Relaxed structures from a DFT study of the aqueous cleavage of the Si-O bond of Si(OSiH3)(OH)2-OSiH3 (a cluster model of SiO2) by HF2⁻; 3 further explicit waters

They can include metastable forms and fragments. Learned potentials proposed many of the starting structures.

The reactants' complex (2 F, 15 H, 7 O and 3 Si atoms, charge -1, singlet), relaxed in B3LYP-D4 in a continuum of water:
27
pbc="F F F"
O -0.524 1.309 -0.409
Si -0.283 -0.209 -0.963
O -1.061 -1.328 -0.079
O 1.329 -0.409 -0.965
Si 2.659 -1.356 -0.769
O -0.845 -0.373 -2.48
Si -0.508 -0.383 -4.091
F -0.465 -1.419 2.44
F 1.753 -0.74 2.477
O 1.073 1.901 1.867
O -1.348 1.052 3.131
O -2.761 1.827 0.936
H -1.409 1.518 0.007
H -0.864 -1.381 0.897
H 2.309 -2.595 -0.035
H 3.187 -1.715 -2.107
H 3.687 -0.593 -0.027
H -1.516 -1.232 -4.767
H 0.85 -0.932 -4.323
H -0.581 0.998 -4.626
H 0.762 -1.073 2.47
H 1.457 1.023 2.061
H 0.606 1.773 1.014
H -1.14 0.106 2.955
H -0.528 1.506 2.838
H -2.364 1.523 1.796
H -3.477 1.201 0.75

The products' complex (2 F, 15 H, 7 O and 3 Si atoms, charge -1, singlet), relaxed in B3LYP-D4 in a continuum of water:
27
pbc="F F F"
O -0.932 0.347 2.366
Si -1.837 0.125 1.052
O -1.528 -1.263 0.272
O -1.756 1.365 0.021
Si -2.247 2.201 -1.309
O 1.783 0.651 -0.013
Si 1.672 2.297 -0.056
F -3.366 0.087 1.569
F 1.421 -0.535 2.179
O 0.415 -0.926 -1.814
O 1.518 -3.352 -1.146
O 0.341 -2.79 1.311
H 0.027 0.019 2.352
H -0.873 -1.913 0.686
H -1.842 3.614 -1.14
H -1.608 1.633 -2.517
H -3.722 2.111 -1.435
H 3.024 2.915 -0.068
H 0.973 2.676 -1.307
H 0.925 2.814 1.117
H 1.695 0.171 0.876
H 0.95 -0.333 -1.236
H -0.398 -1.056 -1.288
H 1.187 -2.481 -1.484
H 2.484 -3.28 -1.167
H 0.86 -2.028 1.677
H 0.832 -3.07 0.503

An intermediate (2 F, 15 H, 7 O and 3 Si atoms, charge -1, singlet), relaxed in B3LYP-D4 in a continuum of water:
27
pbc="F F F"
O -0.831 -1.37 0.442
Si 0.34 -0.178 0.504
O 0.013 1.375 -0.08
O 1.811 -0.449 1.242
Si 2.44 -0.245 2.746
O 0.949 -0.67 -1.049
Si 2.5 -0.898 -1.531
F -0.323 0.345 2.087
F -3.861 0.847 -0.489
O -1.007 -1.018 -2.911
O -1.992 1.289 -1.913
O -3.005 1.064 2.17
H -1.424 -1.371 1.207
H -0.324 1.973 0.603
H 1.758 -1.101 3.748
H 3.866 -0.646 2.673
H 2.367 1.172 3.183
H 3.357 0.286 -1.264
H 2.463 -1.121 -3
H 3.125 -2.09 -0.904
H -0.256 -0.953 -2.267
H -1.739 0.458 -2.399
H -0.598 -0.943 -3.787
H -1.232 1.423 -1.289
H -3.051 1.027 -1.124
H -3.288 0.974 1.238
H -2.057 0.823 2.166

An intermediate (2 F, 15 H, 7 O and 3 Si atoms, charge -1, singlet), relaxed in B3LYP-D4 in a continuum of water:
27
pbc="F F F"
O 1.041 -1.223 1.953
Si 0.998 0.303 1.34
O -0.251 1.321 1.67
O 2.072 0.733 0.148
Si 3.498 1.545 0.042
O -0.043 -0.391 -0.229
Si 0.413 -0.147 -1.822
F 1.948 0.906 2.595
F -2.062 -1.691 0.132
O -3.779 -0.009 -0.854
O -0.288 -3.434 0.957
O -2.203 2.09 -0.083
H 0.597 -1.97 1.491
H -0.945 1.477 0.985
H 3.365 2.927 0.565
H 4.569 0.841 0.788
H 3.858 1.599 -1.395
H 1.67 -0.854 -2.146
H -0.687 -0.735 -2.626
H 0.518 1.293 -2.137
H -0.932 -0.925 -0.059
H -4.603 -0.036 -0.345
H -3.2 -0.715 -0.461
H 0.114 -3.845 0.177
H -1.044 -2.898 0.605
H -2.799 1.366 -0.402
H -1.822 2.475 -0.886
